Relaxed structures: P63/mmc TaS2(0001) on Cmce Ta3I7(001)

23 cells of TaS2(0001) on 2 of Ta3I7(001), with [17-80] along [010]; the film is strained by +4.1% and −3.5% in the plane and −0.2% along its normal. The learned potential PET-MAD placed the film on the substrate, for up to three pairs of terminations. DFT then relaxed up to 6 Å on each side of the interface, with the rest of the substrate held and the rest of the film rigid, and the same atoms of each slab alone.

The interface (112 I, 92 S and 94 Ta atoms), relaxed in r2SCAN+rVV10:
298
Lattice="-10.132 10.5048 0 -10.8912 -10.5048 0 0 0 51.2" pbc="T T F"
I -19.545 -1.353 6.742
I -9.034 -1.353 6.742
I -11.778 -3.906 6.933
I -11.399 6.599 6.933
I -10.441 -8.163 7.07
I -12.853 -0.247 7.069
I -2.342 -0.247 7.069
I -10.062 2.342 7.07
Ta -11.076 -1.68 8.734
Ta -10.696 8.824 8.734
Ta -19.454 0.478 8.833
Ta -8.943 0.478 8.833
Ta -11.586 1.113 9.175
Ta -1.074 1.113 9.175
I -17.333 -1.052 9.839
I -6.822 -1.052 9.839
I -9.498 -3.688 9.928
I -9.119 6.817 9.928
I -18.175 2.674 10.031
I -7.663 2.674 10.031
I -13.313 -2.693 10.089
I -2.801 -2.693 10.089
I -11.873 -6.801 10.278
I -14.172 1.134 10.301
I -3.66 1.134 10.301
I -11.494 3.704 10.278
Ta -9.447 -1.11 11.016
Ta -9.068 9.395 11.016
Ta -10.329 -8.846 11.432
Ta -12.186 -0.513 11.425
Ta -1.674 -0.513 11.425
Ta -9.95 1.659 11.432
I -6.815 -3.832 13.049
I -6.436 6.672 13.049
I -10.871 -2.302 13.127
I -18.71 0.276 13.127
I -8.198 0.276 13.127
I -10.492 8.203 13.127
I -9.598 -6.396 13.249
I -14.665 -1.143 13.249
I -4.153 -1.143 13.249
I -9.219 4.109 13.249
I -13.644 -4.976 13.371
I -15.937 2.951 13.371
I -5.426 2.951 13.371
I -13.264 5.529 13.371
I -11.881 1.42 13.45
I -1.37 1.42 13.45
Ta -7.109 -5.759 15.075
Ta -15.391 -3.608 15.075
Ta -4.88 -3.608 15.075
Ta -6.73 4.746 15.075
Ta -14.513 4.148 15.48
Ta -4.001 4.148 15.48
I -9.107 -4.142 16.223
I -16.935 -1.553 16.223
I -6.423 -1.553 16.223
I -8.728 6.363 16.223
I -8.246 -7.953 16.399
I -13.157 -2.551 16.399
I -2.645 -2.551 16.399
I -7.867 2.551 16.399
I -12.295 -6.363 16.575
I -14.6 1.553 16.575
I -4.089 1.553 16.575
I -11.916 4.142 16.575
Ta -6.51 -4.149 17.318
Ta -6.131 6.356 17.318
Ta -14.293 -4.746 17.723
Ta -16.144 3.608 17.723
Ta -5.632 3.608 17.723
Ta -13.914 5.759 17.723
I -9.142 -1.42 19.347
I -8.762 9.085 19.347
I -7.759 -5.529 19.426
I -15.597 -2.951 19.426
I -5.086 -2.951 19.426
I -7.379 4.976 19.426
I -11.804 -4.109 19.548
I -16.87 1.143 19.548
I -6.359 1.143 19.548
I -11.425 6.396 19.548
I -10.531 -8.203 19.67
I -12.825 -0.276 19.67
I -2.313 -0.276 19.67
I -10.152 2.302 19.67
I -14.208 3.832 19.749
I -3.696 3.832 19.749
Ta -11.078 -1.644 21.373
Ta -19.36 0.506 21.373
Ta -8.848 0.506 21.373
Ta -10.698 8.86 21.373
Ta -11.576 1.104 21.778
Ta -1.065 1.104 21.778
I -9.534 -3.7 22.521
I -17.361 -1.11 22.521
I -6.85 -1.11 22.521
I -9.155 6.805 22.521
I -8.091 -7.804 22.697
I -13.312 -2.701 22.697
I -2.8 -2.701 22.697
I -7.711 2.701 22.697
I -11.869 -6.805 22.873
I -14.174 1.11 22.873
I -3.662 1.11 22.873
I -11.489 3.7 22.873
Ta -9.447 -1.104 23.616
Ta -9.067 9.401 23.616
Ta -10.325 -8.86 24.021
Ta -12.175 -0.506 24.021
Ta -1.664 -0.506 24.021
Ta -9.946 1.644 24.021
I -6.815 -3.832 25.646
I -6.436 6.672 25.646
I -10.871 -2.302 25.725
I -18.71 0.276 25.725
I -8.198 0.276 25.725
I -10.492 8.203 25.725
I -9.598 -6.396 25.847
I -14.665 -1.143 25.847
I -4.153 -1.143 25.847
I -9.219 4.109 25.847
I -13.644 -4.976 25.969
I -11.881 1.42 26.048
I -1.37 1.42 26.048
I -15.937 2.951 25.969
I -5.426 2.951 25.969
I -13.264 5.529 25.969
Ta -7.106 -5.743 27.688
Ta -15.399 -3.633 27.701
Ta -4.896 -3.607 27.686
Ta -6.712 4.741 27.691
Ta -14.489 4.121 28.046
Ta -3.959 4.098 28.032
I -9.137 -4.101 28.787
I -6.431 -1.517 28.802
I -8.731 6.36 28.836
I -16.916 -1.561 28.867
I -8.249 -7.913 29.012
I -7.842 2.552 28.998
I -13.123 -2.582 29.085
I -4.017 1.534 29.129
I -12.752 7.958 29.07
I -12.253 -6.328 29.206
I -14.575 1.581 29.199
I -11.911 4.214 29.252
Ta -6.583 -4.071 29.939
Ta -6.158 6.358 29.961
Ta -14.377 -4.803 30.245
Ta -14.046 5.77 30.241
Ta -16.146 3.645 30.338
Ta -5.585 3.563 30.321
I -7.798 -5.479 32.034
I -5.048 -2.868 32.009
I -7.348 4.913 32.05
I -15.502 -2.986 32.053
I -6.25 1.255 32.063
I -16.851 1.399 32.137
I -14.428 -6.67 32.277
I -14.13 3.965 32.318
S -11.508 -9.171 35.414
S -9.548 -6.421 35.407
S -12.757 -5.994 35.44
S -4.46 -4.181 35.444
S -7.623 -3.675 35.403
S -10.83 -3.219 35.414
S -17.191 -2.289 35.405
S -2.533 -1.403 35.394
S -5.713 -0.954 35.44
S -8.887 -0.467 35.386
S -15.248 0.424 35.413
S -18.449 0.866 35.415
S -3.788 1.787 35.407
S -6.995 2.278 35.448
S -10.15 2.707 35.421
S -16.504 3.615 35.41
S -5.029 5.027 35.423
S -11.395 5.895 35.424
S -13.994 -2.791 35.452
S -12.094 -0.052 35.457
S -13.334 3.133 35.497
S -8.245 5.437 35.472
S -9.482 8.623 35.453
Ta -8.083 -7.701 36.966
Ta -11.239 -7.206 36.967
Ta -6.212 -4.943 36.973
Ta -9.348 -4.451 36.962
Ta -12.506 -4.034 36.983
Ta -15.778 -3.527 36.99
Ta -4.225 -2.2 36.972
Ta -7.479 -1.723 36.968
Ta -10.559 -1.252 36.977
Ta -13.845 -0.824 36.994
Ta -16.959 -0.33 36.98
Ta -20.154 0.118 36.972
Ta -2.327 0.529 36.963
Ta -5.513 1.056 36.971
Ta -8.711 1.434 36.984
Ta -11.823 1.915 37.012
Ta -15.112 2.347 36.995
Ta -3.633 3.725 36.976
Ta -6.708 4.225 36.993
Ta -9.983 4.631 37.003
Ta -13.1 5.129 37.004
Ta -7.952 7.397 36.993
Ta -11.245 7.859 36.977
S -11.513 -9.169 38.508
S -9.549 -6.417 38.508
S -12.753 -6.004 38.501
S -4.478 -4.161 38.521
S -7.631 -3.676 38.521
S -10.82 -3.226 38.518
S -13.989 -2.799 38.517
S -2.535 -1.391 38.531
S -5.714 -0.954 38.488
S -12.086 -0.07 38.519
S -18.454 0.875 38.534
S -3.779 1.78 38.522
S -6.981 2.256 38.531
S -13.351 3.14 38.524
S -16.522 3.628 38.54
S -5.01 5.018 38.548
S -8.234 5.439 38.524
S -11.39 5.917 38.547
S -9.488 8.635 38.496
S -17.187 -2.281 38.556
S -8.88 -0.48 38.554
S -15.257 0.421 38.563
S -10.133 2.702 38.564
S -9.704 -8.314 41.505
S -12.887 -7.857 41.505
S -7.777 -5.573 41.505
S -10.96 -5.117 41.505
S -14.142 -4.66 41.505
S -5.85 -2.833 41.505
S -9.033 -2.376 41.505
S -12.215 -1.919 41.505
S -15.398 -1.463 41.505
S -18.581 -1.006 41.505
S -0.74 -0.549 41.505
S -3.923 -0.093 41.505
S -7.106 0.364 41.505
S -10.288 0.821 41.505
S -13.471 1.278 41.505
S -16.654 1.734 41.505
S -5.178 3.105 41.505
S -8.361 3.561 41.505
S -11.544 4.018 41.505
S -14.726 4.475 41.505
S -6.434 6.302 41.505
S -9.617 6.758 41.505
S -12.799 7.215 41.505
Ta -7.986 -7.531 43.047
Ta -11.169 -7.074 43.047
Ta -14.351 -6.618 43.047
Ta -6.059 -4.791 43.047
Ta -9.241 -4.334 43.047
Ta -12.424 -3.877 43.047
Ta -15.607 -3.421 43.047
Ta -4.132 -2.05 43.047
Ta -7.314 -1.594 43.047
Ta -10.497 -1.137 43.047
Ta -13.68 -0.68 43.047
Ta -16.862 -0.224 43.047
Ta -20.045 0.233 43.047
Ta -2.204 0.69 43.047
Ta -5.387 1.147 43.047
Ta -8.57 1.603 43.047
Ta -11.753 2.06 43.047
Ta -14.935 2.517 43.047
Ta -6.643 4.344 43.047
Ta -9.825 4.801 43.047
Ta -13.008 5.257 43.047
Ta -7.898 7.541 43.047
Ta -11.081 7.998 43.047
S -9.704 -8.314 44.6
S -12.887 -7.857 44.6
S -7.777 -5.574 44.6
S -10.96 -5.117 44.6
S -14.143 -4.66 44.6
S -5.85 -2.833 44.6
S -9.033 -2.377 44.6
S -12.215 -1.92 44.6
S -15.398 -1.463 44.6
S -18.581 -1.006 44.6
S -0.74 -0.55 44.6
S -3.923 -0.093 44.6
S -7.106 0.364 44.6
S -10.288 0.82 44.6
S -13.471 1.277 44.6
S -16.654 1.734 44.6
S -5.179 3.104 44.6
S -8.361 3.561 44.6
S -11.544 4.018 44.6
S -14.727 4.474 44.6
S -6.434 6.301 44.6
S -9.617 6.758 44.6
S -12.799 7.215 44.6

The strained slab of P63/mmc TaS2(0001) alone (92 S and 46 Ta atoms), relaxed in r2SCAN+rVV10:
138
Lattice="-10.132 10.5048 0 -10.8912 -10.5048 0 0 0 22.4" pbc="T T F"
S -11.466 -9.167 6.614
S -9.539 -6.427 6.614
S -12.722 -5.97 6.614
S -4.429 -4.143 6.614
S -7.612 -3.687 6.614
S -10.794 -3.23 6.614
S -13.977 -2.774 6.614
S -17.16 -2.316 6.614
S -2.502 -1.403 6.614
S -5.685 -0.946 6.614
S -8.867 -0.489 6.614
S -12.05 -0.033 6.614
S -15.232 0.424 6.614
S -18.416 0.881 6.614
S -3.757 1.794 6.614
S -6.94 2.251 6.614
S -10.123 2.708 6.614
S -13.306 3.164 6.614
S -16.489 3.621 6.613
S -5.013 4.991 6.614
S -8.196 5.448 6.614
S -11.379 5.905 6.614
S -9.451 8.645 6.614
Ta -8.072 -7.667 8.169
Ta -11.256 -7.209 8.169
Ta -14.439 -6.754 8.169
Ta -6.146 -4.926 8.169
Ta -9.329 -4.469 8.169
Ta -12.51 -4.013 8.169
Ta -15.695 -3.555 8.169
Ta -4.22 -2.186 8.169
Ta -7.402 -1.729 8.169
Ta -10.584 -1.272 8.169
Ta -13.768 -0.816 8.169
Ta -16.95 -0.358 8.169
Ta -20.133 0.098 8.169
Ta -2.291 0.555 8.169
Ta -5.475 1.012 8.169
Ta -8.658 1.469 8.169
Ta -11.839 1.925 8.169
Ta -15.024 2.382 8.169
Ta -6.73 4.209 8.169
Ta -9.913 4.665 8.169
Ta -13.096 5.122 8.169
Ta -7.985 7.406 8.169
Ta -11.168 7.863 8.169
S -11.466 -9.167 9.715
S -9.539 -6.427 9.715
S -12.722 -5.97 9.715
S -4.429 -4.143 9.715
S -7.612 -3.687 9.715
S -10.794 -3.23 9.715
S -13.977 -2.773 9.714
S -17.16 -2.316 9.715
S -2.502 -1.403 9.715
S -5.685 -0.946 9.715
S -8.867 -0.489 9.715
S -12.05 -0.033 9.715
S -15.232 0.424 9.715
S -18.416 0.881 9.715
S -3.757 1.794 9.715
S -6.94 2.251 9.715
S -10.123 2.708 9.715
S -13.306 3.164 9.715
S -16.488 3.622 9.716
S -5.013 4.992 9.715
S -8.196 5.448 9.715
S -11.379 5.905 9.715
S -9.451 8.645 9.715
S -9.682 -8.306 12.681
S -12.864 -7.849 12.681
S -7.755 -5.565 12.681
S -10.937 -5.108 12.681
S -14.12 -4.652 12.681
S -5.827 -2.825 12.681
S -9.01 -2.368 12.681
S -12.193 -1.911 12.681
S -15.376 -1.455 12.681
S -18.558 -0.998 12.681
S -0.718 -0.541 12.681
S -3.9 -0.084 12.681
S -7.083 0.372 12.681
S -10.266 0.829 12.681
S -13.448 1.286 12.681
S -16.631 1.742 12.681
S -5.156 3.113 12.681
S -8.339 3.569 12.681
S -11.521 4.026 12.681
S -14.704 4.483 12.681
S -6.411 6.31 12.681
S -9.594 6.766 12.681
S -12.777 7.223 12.681
Ta -7.963 -7.523 14.223
Ta -11.146 -7.066 14.223
Ta -14.329 -6.61 14.223
Ta -6.036 -4.783 14.223
Ta -9.219 -4.326 14.223
Ta -12.402 -3.869 14.223
Ta -15.584 -3.413 14.223
Ta -4.109 -2.042 14.223
Ta -7.292 -1.586 14.223
Ta -10.475 -1.129 14.223
Ta -13.657 -0.672 14.223
Ta -16.84 -0.215 14.223
Ta -20.023 0.241 14.223
Ta -2.182 0.698 14.223
Ta -5.365 1.155 14.223
Ta -8.547 1.612 14.223
Ta -11.73 2.068 14.223
Ta -14.913 2.525 14.223
Ta -6.62 4.352 14.223
Ta -9.803 4.809 14.223
Ta -12.986 5.265 14.223
Ta -7.876 7.549 14.223
Ta -11.058 8.006 14.223
S -9.682 -8.306 15.776
S -12.865 -7.849 15.776
S -7.755 -5.566 15.776
S -10.938 -5.109 15.776
S -14.12 -4.652 15.776
S -5.828 -2.825 15.776
S -9.01 -2.369 15.776
S -12.193 -1.912 15.776
S -15.376 -1.455 15.776
S -18.558 -0.998 15.776
S -0.718 -0.541 15.776
S -3.901 -0.085 15.776
S -7.083 0.372 15.776
S -10.266 0.829 15.776
S -13.449 1.285 15.776
S -16.631 1.742 15.776
S -5.156 3.112 15.776
S -8.339 3.569 15.776
S -11.521 4.026 15.776
S -14.704 4.482 15.776
S -6.412 6.309 15.776
S -9.594 6.766 15.776
S -12.777 7.223 15.776
